Relaxed structures from a DFT study of the reaction O-H* + O-TiCl3* → (O)2TiCl2* + HCl (later ligand exchange; following O-H* + TiCl4 → O-TiCl3* + HCl; the grafted Ti is bonded to one O and one OH of the surface) on hydroxylated anatase TiO2(001), with 4.7 terminal OH per nm²

They can include metastable forms and reference structures, such as a clean host or a free molecule. Learned potentials proposed many of the starting structures, and made any amorphous part.

A slab (Cl3H11O78Ti37), relaxed in r2SCAN+rVV10 with the first 63 atoms held:
129
Lattice="11.3252 0 0 0 11.3252 0 0 0 27.5" pbc="T T F"
H 8.209 0.358 6
H 1.219 0.565 6.51
H 5.074 3.08 6.616
O 7.602 0.597 6.709
H 11.316 2.146 6.725
O 0.296 0.587 6.818
O 3.492 0.589 6.821
H 3.692 1.567 6.768
H 7.426 2.144 6.76
O 11.254 3.138 6.788
O 4.137 3.077 6.883
O 7.269 3.125 6.881
O 0.017 5.879 7.621
O 3.733 5.895 7.627
O 7.56 5.909 7.598
O 11.28 9.149 7.622
O 3.805 9.166 7.598
O 7.571 9.197 7.658
Ti 11.31 4.165 8.206
Ti 3.755 10.856 8.22
Ti 7.536 10.867 8.233
Ti 3.772 4.221 8.28
Ti 7.527 4.213 8.252
Ti 11.322 10.812 8.269
Ti -0.001 7.499 8.414
Ti 3.772 7.538 8.405
Ti 7.549 7.511 8.417
O 5.666 11.151 8.643
O 1.909 3.917 8.657
O 9.411 4.004 8.693
O 9.453 11.131 8.65
O 5.644 4.198 8.778
O 5.663 7.532 8.775
O 9.434 7.519 8.785
O 1.884 7.566 8.78
O 1.871 10.9 8.752
O 3.765 3.738 10.233
O 7.541 3.722 10.218
O 11.323 3.737 10.187
O 7.551 11.246 10.197
O 11.315 11.25 10.237
O 3.781 11.277 10.204
O 3.774 7.502 10.328
O 7.546 7.479 10.333
O 11.324 7.494 10.337
Ti 1.874 3.714 10.639
Ti 9.431 3.734 10.633
Ti 5.655 11.305 10.639
Ti 9.438 11.298 10.65
Ti 5.659 3.75 10.664
Ti 1.887 7.501 10.727
Ti 5.658 7.518 10.728
Ti 9.437 7.509 10.728
Ti 1.89 11.271 10.658
O 1.876 1.839 11.058
O 5.665 1.846 11.059
O 9.434 1.844 11.06
O 1.883 5.615 11.093
O 5.657 5.631 11.125
O 9.435 5.617 11.103
O 1.894 9.389 11.119
O 5.66 9.404 11.093
O 9.427 9.398 11.096
O 5.653 11.287 12.603
O 9.427 11.301 12.638
O 1.871 3.722 12.666
O 5.664 3.723 12.697
O 9.439 3.729 12.675
O 1.914 7.499 12.688
O 5.649 7.522 12.693
O 9.412 7.506 12.688
O 1.883 11.296 12.66
Ti 1.894 9.416 13.032
Ti 5.654 9.41 13.027
Ti 9.409 9.424 13.02
Ti 5.657 1.826 13.085
Ti 1.874 1.863 13.116
Ti 9.434 1.877 13.103
Ti 1.913 5.602 13.107
Ti 5.667 5.593 13.118
Ti 9.413 5.609 13.127
O 3.773 9.437 13.433
O 7.531 9.412 13.421
O 11.317 9.362 13.37
O 3.759 1.839 13.532
O 7.556 1.82 13.517
O 11.311 1.802 13.542
O 3.782 5.625 13.536
O 0.01 5.621 13.553
O 7.542 5.632 13.552
O 5.667 1.407 14.966
O 1.876 9.401 14.978
O 9.424 9.45 14.956
O 5.652 9.453 14.992
O 1.875 1.768 15.107
O 9.415 1.778 15.117
O 1.911 5.789 15.069
O 5.648 5.827 15.086
O 9.44 5.78 15.072
Ti 11.309 9.327 15.253
Ti 3.766 9.436 15.349
Ti 7.54 9.414 15.348
Ti 3.783 1.427 15.502
Ti 7.541 1.405 15.489
Ti 11.312 1.498 15.53
Ti 0.019 5.835 15.484
Ti 3.793 6.077 15.522
Ti 7.556 6.061 15.555
O 11.262 7.65 15.853
O 11.321 11.122 15.899
O 3.754 7.758 16.098
O 7.562 7.782 16.12
O 3.702 11.059 16.147
O 7.602 11.063 16.14
O 11.296 4.03 16.189
O 4.116 2.508 16.86
O 7.139 2.525 16.881
H 3.956 3.489 17.002
O 3.757 5.03 17.033
O 7.559 5.075 16.998
H 6.196 2.513 17.135
H 7.5 4.086 17.077
O 11.291 1.896 17.452
H 3.134 5.235 17.747
Ti 0.115 3.802 17.981
H 0.113 1.177 18.076
Cl 0.663 6.077 18.08
Cl 1.919 3.245 19.199
Cl 9.605 3.847 19.179

A slab (Cl2H10O78Ti37), relaxed in r2SCAN+rVV10 with the first 63 atoms held:
127
Lattice="11.3252 0 0 0 11.3252 0 0 0 27.5" pbc="T T F"
H 8.209 0.358 6
H 1.219 0.565 6.51
H 5.074 3.08 6.616
O 7.602 0.597 6.709
H 11.316 2.146 6.725
O 0.296 0.587 6.818
O 3.492 0.589 6.821
H 3.692 1.567 6.768
H 7.426 2.144 6.76
O 11.254 3.138 6.788
O 4.137 3.077 6.883
O 7.269 3.125 6.881
O 0.017 5.879 7.621
O 3.733 5.895 7.627
O 7.56 5.909 7.598
O 11.28 9.149 7.622
O 3.805 9.166 7.598
O 7.571 9.197 7.658
Ti 11.31 4.165 8.206
Ti 3.755 10.856 8.22
Ti 7.536 10.867 8.233
Ti 3.772 4.221 8.28
Ti 7.527 4.213 8.252
Ti 11.322 10.812 8.269
Ti -0.001 7.499 8.414
Ti 3.772 7.538 8.405
Ti 7.549 7.511 8.417
O 5.666 11.151 8.643
O 1.909 3.917 8.657
O 9.411 4.004 8.693
O 9.453 11.131 8.65
O 5.644 4.198 8.778
O 5.663 7.532 8.775
O 9.434 7.519 8.785
O 1.884 7.566 8.78
O 1.871 10.9 8.752
O 3.765 3.738 10.233
O 7.541 3.722 10.218
O 11.323 3.737 10.187
O 7.551 11.246 10.197
O 11.315 11.25 10.237
O 3.781 11.277 10.204
O 3.774 7.502 10.328
O 7.546 7.479 10.333
O 11.324 7.494 10.337
Ti 1.874 3.714 10.639
Ti 9.431 3.734 10.633
Ti 5.655 11.305 10.639
Ti 9.438 11.298 10.65
Ti 5.659 3.75 10.664
Ti 1.887 7.501 10.727
Ti 5.658 7.518 10.728
Ti 9.437 7.509 10.728
Ti 1.89 11.271 10.658
O 1.876 1.839 11.058
O 5.665 1.846 11.059
O 9.434 1.844 11.06
O 1.883 5.615 11.093
O 5.657 5.631 11.125
O 9.435 5.617 11.103
O 1.894 9.389 11.119
O 5.66 9.404 11.093
O 9.427 9.398 11.096
O 5.657 11.288 12.607
O 9.427 11.298 12.638
O 1.865 3.72 12.671
O 5.662 3.725 12.697
O 9.445 3.727 12.679
O 1.897 7.504 12.69
O 5.653 7.52 12.693
O 9.422 7.512 12.683
O 1.892 11.293 12.651
Ti 1.892 9.408 13.034
Ti 5.659 9.41 13.029
Ti 9.421 9.418 13.023
Ti 1.883 1.849 13.107
Ti 5.657 1.832 13.086
Ti 9.434 1.868 13.099
Ti 1.882 5.593 13.11
Ti 5.663 5.594 13.127
Ti 9.429 5.605 13.116
O 3.774 9.431 13.432
O 7.54 9.412 13.425
O 11.32 9.408 13.404
O 3.768 1.845 13.53
O 7.559 1.825 13.517
O 11.315 1.803 13.546
O -0.001 5.639 13.532
O 3.766 5.62 13.55
O 7.544 5.619 13.562
O 5.673 1.43 14.977
O 1.88 9.423 14.979
O 5.656 9.431 14.987
O 9.434 9.407 14.967
O 1.883 1.671 15.075
O 9.423 1.729 15.103
O 1.875 5.83 15.078
O 5.642 5.838 15.088
O 9.453 5.874 15.057
Ti 3.771 9.423 15.35
Ti 11.317 9.419 15.308
Ti 7.543 9.397 15.35
Ti 0.002 1.431 15.525
Ti 3.789 1.401 15.506
Ti 7.549 1.39 15.486
Ti 3.775 6.075 15.517
Ti 11.317 6.096 15.507
Ti 7.552 6.063 15.55
O 0.009 7.779 16.09
O 3.743 7.751 16.107
O 7.545 7.776 16.14
O 7.594 11.049 16.13
O 11.304 11.073 16.081
O 3.738 11.038 16.157
O 4.044 2.471 16.886
O 7.194 2.499 16.905
H 3.94 3.465 16.975
O 3.743 4.998 17.004
O 7.604 5.043 16.968
O 0.04 2.379 17.074
H 7.534 4.054 17.057
O 11.292 5.141 17.051
H 6.274 2.463 17.222
H 3.149 5.123 17.76
Ti 11.318 3.77 18.163
Cl 9.528 3.692 19.431
Cl 1.852 3.915 19.383

A slab (Cl2H10O78Ti37), relaxed in r2SCAN+rVV10 with the first 63 atoms held:
127
Lattice="11.3252 0 0 0 11.3252 0 0 0 27.5" pbc="T T F"
H 8.209 0.358 6
H 1.219 0.565 6.51
H 5.074 3.08 6.616
O 7.602 0.597 6.709
H 11.316 2.146 6.725
O 0.296 0.587 6.818
O 3.492 0.589 6.821
H 3.692 1.567 6.768
H 7.426 2.144 6.76
O 11.254 3.138 6.788
O 4.137 3.077 6.883
O 7.269 3.125 6.881
O 0.017 5.879 7.621
O 3.733 5.895 7.627
O 7.56 5.909 7.598
O 11.28 9.149 7.622
O 3.805 9.166 7.598
O 7.571 9.197 7.658
Ti 11.31 4.165 8.206
Ti 3.755 10.856 8.22
Ti 7.536 10.867 8.233
Ti 3.772 4.221 8.28
Ti 7.527 4.213 8.252
Ti 11.322 10.812 8.269
Ti -0.001 7.499 8.414
Ti 3.772 7.538 8.405
Ti 7.549 7.511 8.417
O 5.666 11.151 8.643
O 1.909 3.917 8.657
O 9.411 4.004 8.693
O 9.453 11.131 8.65
O 5.644 4.198 8.778
O 5.663 7.532 8.775
O 9.434 7.519 8.785
O 1.884 7.566 8.78
O 1.871 10.9 8.752
O 3.765 3.738 10.233
O 7.541 3.722 10.218
O 11.323 3.737 10.187
O 7.551 11.246 10.197
O 11.315 11.25 10.237
O 3.781 11.277 10.204
O 3.774 7.502 10.328
O 7.546 7.479 10.333
O 11.324 7.494 10.337
Ti 1.874 3.714 10.639
Ti 9.431 3.734 10.633
Ti 5.655 11.305 10.639
Ti 9.438 11.298 10.65
Ti 5.659 3.75 10.664
Ti 1.887 7.501 10.727
Ti 5.658 7.518 10.728
Ti 9.437 7.509 10.728
Ti 1.89 11.271 10.658
O 1.876 1.839 11.058
O 5.665 1.846 11.059
O 9.434 1.844 11.06
O 1.883 5.615 11.093
O 5.657 5.631 11.125
O 9.435 5.617 11.103
O 1.894 9.389 11.119
O 5.66 9.404 11.093
O 9.427 9.398 11.096
O 1.908 11.287 12.647
O 5.655 11.298 12.63
O 9.414 11.292 12.629
O 1.872 3.714 12.672
O 5.66 3.726 12.693
O 9.438 3.717 12.681
O 1.887 7.5 12.69
O 5.658 7.525 12.681
O 9.431 7.51 12.687
Ti 1.895 9.402 13.034
Ti 5.659 9.422 13.028
Ti 9.423 9.41 13.022
Ti 1.891 1.846 13.096
Ti 5.659 1.861 13.097
Ti 9.426 1.853 13.095
Ti 1.884 5.592 13.117
Ti 5.658 5.618 13.127
Ti 9.432 5.593 13.119
O 3.777 9.375 13.432
O 7.541 9.384 13.424
O 11.322 9.403 13.404
O 3.775 1.814 13.539
O 7.542 1.809 13.537
O 11.321 1.783 13.518
O 11.32 5.613 13.541
O 3.763 5.595 13.555
O 7.553 5.602 13.554
O 5.658 5.985 15.03
O 1.882 9.46 14.979
O 5.66 9.483 14.986
O 9.435 9.472 14.967
O 1.88 1.673 15.066
O 5.659 1.688 15.082
O 9.436 1.669 15.063
O 1.863 5.867 15.066
O 9.453 5.868 15.068
Ti 3.773 9.418 15.349
Ti 7.546 9.423 15.345
Ti 11.32 9.427 15.308
Ti 3.775 1.433 15.525
Ti 7.54 1.432 15.525
Ti 11.32 1.414 15.486
Ti 3.773 6.095 15.526
Ti 7.543 6.101 15.526
Ti 11.32 6.095 15.516
O 3.749 7.815 16.142
O 7.573 7.82 16.138
O 11.316 7.788 16.079
O 3.747 11.099 16.126
O 7.57 11.099 16.129
O 11.323 11.077 16.099
O 3.824 5.053 16.919
O 7.49 5.062 16.923
O 11.314 2.401 17.022
O 3.76 2.493 17.021
O 7.561 2.497 17.017
H 3.855 4.062 17.029
H 7.456 4.072 17.029
O 11.321 5.159 17.084
H 3.242 2.304 17.816
H 8.1 2.32 17.801
Ti 11.318 3.752 18.145
Cl 1.82 3.624 19.405
Cl 9.487 3.628 19.401

A slab (Cl2H10O78Ti37), relaxed in r2SCAN+rVV10 with the first 63 atoms held:
127
Lattice="11.3252 0 0 0 11.3252 0 0 0 27.5" pbc="T T F"
H 8.209 0.358 6
H 1.219 0.565 6.51
H 5.074 3.08 6.616
O 7.602 0.597 6.709
H 11.316 2.146 6.725
O 0.296 0.587 6.818
O 3.492 0.589 6.821
H 3.692 1.567 6.768
H 7.426 2.144 6.76
O 11.254 3.138 6.788
O 4.137 3.077 6.883
O 7.269 3.125 6.881
O 0.017 5.879 7.621
O 3.733 5.895 7.627
O 7.56 5.909 7.598
O 11.28 9.149 7.622
O 3.805 9.166 7.598
O 7.571 9.197 7.658
Ti 11.31 4.165 8.206
Ti 3.755 10.856 8.22
Ti 7.536 10.867 8.233
Ti 3.772 4.221 8.28
Ti 7.527 4.213 8.252
Ti 11.322 10.812 8.269
Ti -0.001 7.499 8.414
Ti 3.772 7.538 8.405
Ti 7.549 7.511 8.417
O 5.666 11.151 8.643
O 1.909 3.917 8.657
O 9.411 4.004 8.693
O 9.453 11.131 8.65
O 5.644 4.198 8.778
O 5.663 7.532 8.775
O 9.434 7.519 8.785
O 1.884 7.566 8.78
O 1.871 10.9 8.752
O 3.765 3.738 10.233
O 7.541 3.722 10.218
O 11.323 3.737 10.187
O 7.551 11.246 10.197
O 11.315 11.25 10.237
O 3.781 11.277 10.204
O 3.774 7.502 10.328
O 7.546 7.479 10.333
O 11.324 7.494 10.337
Ti 1.874 3.714 10.639
Ti 9.431 3.734 10.633
Ti 5.655 11.305 10.639
Ti 9.438 11.298 10.65
Ti 5.659 3.75 10.664
Ti 1.887 7.501 10.727
Ti 5.658 7.518 10.728
Ti 9.437 7.509 10.728
Ti 1.89 11.271 10.658
O 1.876 1.839 11.058
O 5.665 1.846 11.059
O 9.434 1.844 11.06
O 1.883 5.615 11.093
O 5.657 5.631 11.125
O 9.435 5.617 11.103
O 1.894 9.389 11.119
O 5.66 9.404 11.093
O 9.427 9.398 11.096
O 1.891 11.288 12.646
O 5.654 11.293 12.617
O 9.428 11.294 12.629
O 1.871 3.728 12.672
O 5.66 3.734 12.695
O 9.437 3.732 12.681
O 1.9 7.502 12.69
O 5.656 7.521 12.693
O 9.417 7.511 12.687
Ti 1.893 9.409 13.034
Ti 5.657 9.417 13.028
Ti 9.421 9.415 13.022
Ti 1.883 1.846 13.101
Ti 5.657 1.839 13.105
Ti 9.43 1.854 13.101
Ti 1.888 5.592 13.111
Ti 5.657 5.595 13.118
Ti 9.427 5.593 13.112
O 3.775 9.448 13.432
O 11.32 9.422 13.404
O 7.54 9.455 13.426
O 7.552 1.849 13.531
O 11.32 1.827 13.521
O 3.764 1.854 13.53
O 11.319 5.657 13.537
O 3.772 5.637 13.558
O 7.542 5.644 13.558
O 5.657 1.489 15.003
O 1.864 1.597 15.045
O 9.45 1.597 15.045
O 1.881 9.368 14.979
O 5.659 9.366 14.988
O 9.434 9.378 14.968
O 1.877 5.791 15.087
O 5.658 5.786 15.109
O 9.437 5.792 15.089
Ti 7.545 9.405 15.346
Ti 11.319 9.392 15.307
Ti 3.772 9.402 15.35
Ti 3.773 1.388 15.509
Ti 7.541 1.389 15.51
Ti 11.319 1.384 15.5
Ti 3.775 6.049 15.539
Ti 7.54 6.053 15.539
Ti 11.319 6.064 15.503
O 3.747 7.719 16.116
O 7.573 7.723 16.113
O 11.315 7.739 16.084
O 3.746 11.004 16.15
O 7.57 11.005 16.15
O 11.32 11.028 16.094
O 3.828 2.453 16.884
O 7.487 2.455 16.883
O 11.32 2.362 17.038
H 3.859 3.442 17.015
H 7.454 3.444 17.014
O 3.758 5.006 17.047
O 7.555 5.009 17.047
O 11.32 5.123 17.071
H 3.206 5.173 17.824
H 8.109 5.176 17.823
Ti 11.32 3.735 18.145
Cl 1.825 3.817 19.404
Cl 9.491 3.815 19.404
